Relaxed point defects in Zr2V2C3 (C2/m)

Each is one defect in a periodic cell, named by the atoms that it adds and removes. Nearby atoms may have rearranged, and its site needn't be the most stable one. Unless it was free, the lattice is the bulk crystal's, which may come from another functional.

P in place of one C atom (C26PV18Zr18), relaxed in r2SCAN:
63
Lattice="0 -9.5253 0 -7.1479 4.7627 5.0553 -9.2096 0 -4.9809" pbc="T T T"
C -6.899 -7.913 -3.701
C -6.914 -4.763 -3.681
C -6.899 -1.612 -3.701
V -8.108 0 -3.425
V -8.131 -6.336 -3.301
V -8.131 -3.189 -3.301
V -6.431 -7.781 -1.712
V -6.51 -4.763 -1.68
V -6.431 -1.744 -1.712
V -11.995 -6.347 -1.648
V -11.995 -3.179 -1.648
V -11.992 0 -1.642
C -7.753 -6.323 -1.295
C -13.214 -4.763 -1.278
C -7.753 -3.202 -1.295
C -13.21 -1.586 -1.273
P -7.73 0 -1.265
C -13.21 1.586 -1.273
Zr -3.952 -6.343 -0.784
Zr -9.408 -4.763 -0.769
Zr -14.869 -3.162 -0.786
Zr -3.952 -3.183 -0.784
Zr -14.872 0 -0.768
Zr -3.962 0 -0.783
Zr -14.869 3.162 -0.786
Zr -9.484 -1.656 -0.733
Zr -9.484 1.656 -0.733
C -5.433 -7.915 0.043
C -5.449 -4.763 0.035
C -5.433 -1.61 0.043
C -10.926 -6.335 0.062
C -10.926 -3.19 0.062
C -10.913 0 0.053
Zr -1.49 -7.938 0.816
Zr -1.491 -4.763 0.824
Zr -1.49 -1.587 0.816
Zr -6.952 -6.343 0.855
Zr -12.405 -4.763 0.857
Zr -6.952 -3.182 0.855
Zr -12.408 -1.579 0.862
Zr -12.408 1.579 0.862
Zr -6.89 0 1.007
C -3.137 -6.348 1.349
C -3.137 -3.177 1.349
C -3.136 0 1.345
C -8.62 -4.763 1.372
C -8.617 -1.596 1.385
C -8.617 1.596 1.385
V -4.365 -4.763 1.722
V -4.355 -1.588 1.724
V -4.355 1.588 1.724
V -9.853 -3.185 1.772
V -9.841 0 1.762
V -9.853 3.185 1.772
V -8.248 -4.763 3.347
V -8.242 -1.591 3.366
V -8.242 1.591 3.366
C -9.452 0 3.747
C -9.46 -3.177 3.753
C -9.46 3.177 3.753
C -7.155 -4.763 5.01
C -7.152 -1.585 5.048
C -7.152 1.585 5.048
